Relaxed structures: P2/c InNbO4(010) on Pnma BaCl2(001)

3 cells of InNbO4(010) on 2 of BaCl2(001), with [100] along [010]; the film is strained by +1.5% and −3.1% in the plane and +1.3% along its normal. The learned potential PET-MAD placed the film on the substrate, for up to three pairs of terminations. DFT then relaxed up to 6 Å on each side of the interface, with the rest of the substrate held and the rest of the film rigid, and the same atoms of each slab alone.

The interface (16 Ba, 32 Cl, 24 In, 24 Nb and 96 O atoms), relaxed in r2SCAN+rVV10:
192
Lattice="4.7076 0 0 0 15.6462 0 0 0 56" pbc="T T F"
Cl 3.527 7.705 7.322
Cl 3.527 15.528 7.322
Ba 1.172 5.918 8.001
Ba 1.172 13.741 8.001
Cl 1.17 2.825 8.063
Cl 1.17 10.649 8.063
Cl 3.528 4.966 9.63
Cl 3.528 12.789 9.63
Ba 3.517 1.917 9.914
Ba 3.517 9.741 9.914
Cl 1.172 7.586 10.576
Cl 1.172 15.409 10.576
Cl 1.179 3.673 12.012
Cl 1.179 11.496 12.012
Ba 3.531 5.859 12.523
Ba 3.531 13.682 12.523
Cl 3.531 1.125 12.991
Cl 3.531 8.948 12.991
Cl 1.177 6.699 14.295
Cl 1.177 14.522 14.295
Ba 1.177 1.964 14.762
Ba 1.177 9.787 14.762
Cl 3.531 4.143 15.258
Cl 3.531 11.966 15.258
Cl 3.531 0.231 16.739
Cl 3.531 8.054 16.739
Ba 1.177 5.876 17.235
Ba 1.177 13.699 17.235
Cl 1.177 2.787 17.702
Cl 1.177 10.61 17.702
Cl 3.531 5.036 19.006
Cl 3.531 12.859 19.006
Ba 3.531 1.947 19.474
Ba 3.531 9.771 19.474
Cl 1.153 7.589 19.927
Cl 1.205 15.411 20.015
Cl 1.308 3.627 21.395
Cl 1.087 11.478 21.537
Ba 3.733 5.825 21.888
Ba 3.457 13.706 22.092
Cl 3.437 8.795 22.314
Cl 3.649 1.168 22.49
Cl 1.413 6.467 23.755
Cl 1.111 14.589 23.942
Ba 1.036 9.408 24.109
Ba 1.356 2.1 24.226
Cl 3.871 4.219 24.568
Cl 3.232 11.314 24.614
O 4.676 1.518 26.578
O 2.158 8.811 26.555
O 2.095 3.385 26.652
O 4.599 6.929 26.657
O 0.253 11.923 26.743
O 2.415 13.904 26.743
In 3.44 5.128 26.909
In 3.469 10.447 27.072
In 3.517 15.558 27.242
Nb 1.096 7.779 27.76
Nb 1.014 2.521 27.864
Nb 1.249 12.971 27.852
O 2.116 6.108 28.167
O 2.131 0.951 28.33
O 4.659 4.132 28.265
O 0.063 9.386 28.286
O 2.316 11.409 28.441
O 0.153 14.539 28.36
O 0.089 6.792 29.448
O 2.156 8.718 29.437
O 0.011 1.504 29.476
O 2.071 3.499 29.458
O 0.167 11.99 29.522
O 2.228 14.006 29.545
Nb 1.095 5.169 29.87
Nb 1.14 10.35 29.93
Nb 1.131 15.562 29.969
In 3.448 2.559 30.777
In 3.47 7.757 30.771
In 3.5 12.933 30.796
O 2.324 0.757 31.142
O 4.597 4.368 31.078
O 2.326 5.929 31.061
O 4.627 9.549 31.114
O 2.345 11.129 31.149
O 4.626 14.767 31.148
O 4.619 1.738 32.513
O 2.336 3.33 32.516
O 4.619 6.953 32.513
O 2.336 8.546 32.516
O 4.619 12.168 32.513
O 2.336 13.761 32.516
In 3.478 5.142 32.834
In 3.478 10.357 32.834
In 3.478 15.572 32.834
Nb 1.122 2.534 33.715
Nb 1.122 7.749 33.715
Nb 1.122 12.964 33.715
O 2.151 0.899 34.14
O 0.095 4.171 34.142
O 2.151 6.114 34.14
O 0.095 9.386 34.142
O 2.151 11.33 34.14
O 0.095 14.601 34.142
O 0.093 1.562 35.333
O 2.151 3.507 35.334
O 0.093 6.777 35.333
O 2.151 8.722 35.334
O 0.093 11.993 35.333
O 2.151 13.938 35.334
Nb 1.122 5.142 35.76
Nb 1.122 10.358 35.76
Nb 1.122 15.573 35.76
In 3.476 2.534 36.643
In 3.476 7.75 36.643
In 3.476 12.965 36.643
O 2.337 0.722 36.961
O 4.619 4.346 36.962
O 2.337 5.937 36.961
O 4.619 9.561 36.962
O 2.337 11.152 36.961
O 4.619 14.777 36.962
O 4.619 1.738 38.369
O 2.336 3.33 38.372
O 4.619 6.953 38.369
O 2.336 8.546 38.372
O 4.619 12.168 38.369
O 2.336 13.761 38.372
In 3.478 5.142 38.69
In 3.478 10.357 38.69
In 3.478 15.572 38.69
Nb 1.122 2.534 39.572
Nb 1.122 7.749 39.572
Nb 1.122 12.964 39.572
O 2.151 0.899 39.997
O 0.095 4.171 39.999
O 2.151 6.114 39.997
O 0.095 9.386 39.999
O 2.151 11.33 39.997
O 0.095 14.601 39.999
O 0.093 1.562 41.19
O 2.151 3.507 41.191
O 0.093 6.777 41.19
O 2.151 8.722 41.191
O 0.093 11.993 41.19
O 2.151 13.938 41.191
Nb 1.122 5.142 41.616
Nb 1.122 10.358 41.616
Nb 1.122 15.573 41.616
In 3.476 2.534 42.499
In 3.476 7.75 42.499
In 3.476 12.965 42.499
O 2.337 0.722 42.818
O 4.619 4.346 42.818
O 2.337 5.937 42.818
O 4.619 9.561 42.818
O 2.337 11.152 42.818
O 4.619 14.777 42.818
O 4.614 1.735 44.203
O 2.341 3.332 44.207
O 4.614 6.95 44.203
O 2.341 8.547 44.207
O 4.614 12.165 44.203
O 2.341 13.763 44.207
In 3.477 5.142 44.56
In 3.477 10.358 44.56
In 3.477 15.573 44.56
Nb 1.122 2.533 45.381
Nb 1.122 7.748 45.381
Nb 1.122 12.964 45.381
O 2.161 0.931 45.854
O 0.085 4.141 45.856
O 2.161 6.146 45.854
O 0.085 9.357 45.856
O 2.161 11.362 45.854
O 0.085 14.572 45.856
O 0.076 1.497 47.002
O 2.165 3.571 47.004
O 0.076 6.713 47.002
O 2.165 8.787 47.004
O 0.076 11.928 47.002
O 2.165 14.002 47.004
Nb 1.115 5.138 47.556
Nb 1.115 10.354 47.556
Nb 1.115 15.569 47.556
In 3.472 2.529 48.148
In 3.472 7.745 48.148
In 3.472 12.96 48.148
O 2.242 0.922 48.67
O 4.699 4.141 48.672
O 2.242 6.138 48.67
O 4.699 9.356 48.672
O 2.242 11.353 48.67
O 4.699 14.571 48.672

The strained slab of P2/c InNbO4(010) alone (24 In, 24 Nb and 96 O atoms), relaxed in r2SCAN+rVV10:
144
Lattice="4.7076 0 0 0 15.6462 0 0 0 35.84" pbc="T T F"
O 0.003 1.545 6.914
O 2.253 3.528 6.914
O 0.003 6.761 6.914
O 2.253 8.743 6.914
O 0.003 11.976 6.914
O 2.253 13.958 6.914
In 3.482 5.144 7.42
In 3.482 10.359 7.42
In 3.482 15.575 7.42
Nb 1.128 2.536 8.032
Nb 1.128 7.752 8.032
Nb 1.128 12.967 8.032
O 2.183 0.967 8.585
O 0.076 4.108 8.586
O 2.183 6.182 8.585
O 0.076 9.324 8.586
O 2.183 11.397 8.585
O 0.075 14.539 8.586
O 0.093 1.537 9.725
O 2.168 3.538 9.726
O 0.093 6.752 9.725
O 2.168 8.754 9.726
O 0.093 11.967 9.725
O 2.168 13.969 9.726
Nb 1.131 5.145 10.194
Nb 1.131 10.36 10.194
Nb 1.131 15.576 10.194
In 3.484 2.538 11.027
In 3.484 7.753 11.027
In 3.484 12.968 11.026
O 2.344 0.729 11.378
O 4.625 4.345 11.378
O 2.344 5.945 11.378
O 4.625 9.56 11.378
O 2.344 11.16 11.378
O 4.625 14.775 11.378
O 4.627 1.741 12.766
O 2.344 3.334 12.77
O 4.627 6.956 12.766
O 2.344 8.549 12.77
O 4.627 12.172 12.766
O 2.344 13.764 12.77
In 3.486 5.145 13.088
In 3.486 10.36 13.088
In 3.486 15.576 13.088
Nb 1.13 2.537 13.969
Nb 1.13 7.752 13.969
Nb 1.13 12.968 13.969
O 2.159 0.902 14.394
O 0.103 4.174 14.396
O 2.159 6.118 14.394
O 0.103 9.389 14.396
O 2.159 11.333 14.394
O 0.103 14.605 14.396
O 0.101 1.565 15.587
O 2.159 3.51 15.588
O 0.101 6.781 15.587
O 2.159 8.726 15.588
O 0.101 11.996 15.587
O 2.159 13.941 15.588
Nb 1.13 5.146 16.014
Nb 1.13 10.361 16.014
Nb 1.13 15.576 16.014
In 3.483 2.538 16.897
In 3.483 7.753 16.897
In 3.483 12.968 16.897
O 2.344 0.725 17.215
O 4.626 4.349 17.215
O 2.344 5.94 17.215
O 4.626 9.564 17.215
O 2.344 11.155 17.215
O 4.626 14.78 17.215
O 4.627 1.741 18.623
O 2.344 3.334 18.626
O 4.627 6.956 18.623
O 2.344 8.549 18.626
O 4.627 12.172 18.623
O 2.344 13.764 18.626
In 3.486 5.145 18.944
In 3.486 10.36 18.944
In 3.486 15.576 18.944
Nb 1.13 2.537 19.826
Nb 1.13 7.752 19.826
Nb 1.13 12.968 19.826
O 2.159 0.902 20.251
O 0.103 4.174 20.253
O 2.159 6.118 20.251
O 0.103 9.389 20.253
O 2.159 11.333 20.251
O 0.103 14.605 20.253
O 0.101 1.565 21.444
O 2.159 3.51 21.445
O 0.101 6.781 21.444
O 2.159 8.726 21.445
O 0.101 11.996 21.444
O 2.159 13.941 21.445
Nb 1.13 5.146 21.87
Nb 1.13 10.361 21.87
Nb 1.13 15.576 21.87
In 3.483 2.538 22.753
In 3.483 7.753 22.753
In 3.483 12.968 22.753
O 2.344 0.725 23.071
O 4.626 4.349 23.072
O 2.344 5.94 23.071
O 4.626 9.564 23.072
O 2.344 11.155 23.071
O 4.626 14.78 23.072
O 4.622 1.738 24.457
O 2.349 3.335 24.461
O 4.622 6.953 24.457
O 2.349 8.551 24.461
O 4.622 12.169 24.457
O 2.349 13.766 24.461
In 3.485 5.146 24.814
In 3.485 10.361 24.814
In 3.485 15.576 24.814
Nb 1.13 2.536 25.635
Nb 1.13 7.752 25.635
Nb 1.13 12.967 25.635
O 2.169 0.934 26.107
O 0.093 4.144 26.11
O 2.169 6.15 26.107
O 0.093 9.36 26.11
O 2.169 11.365 26.107
O 0.093 14.575 26.11
O 0.084 1.5 27.256
O 2.173 3.575 27.258
O 0.084 6.716 27.256
O 2.173 8.79 27.258
O 0.084 11.931 27.256
O 2.173 14.005 27.258
Nb 1.123 5.141 27.81
Nb 1.123 10.357 27.81
Nb 1.123 15.572 27.81
In 3.48 2.533 28.401
In 3.48 7.748 28.401
In 3.48 12.963 28.401
O 2.25 0.926 28.924
O 4.707 4.144 28.926
O 2.25 6.141 28.924
O 4.707 9.359 28.926
O 2.25 11.356 28.924
O 4.707 14.575 28.926
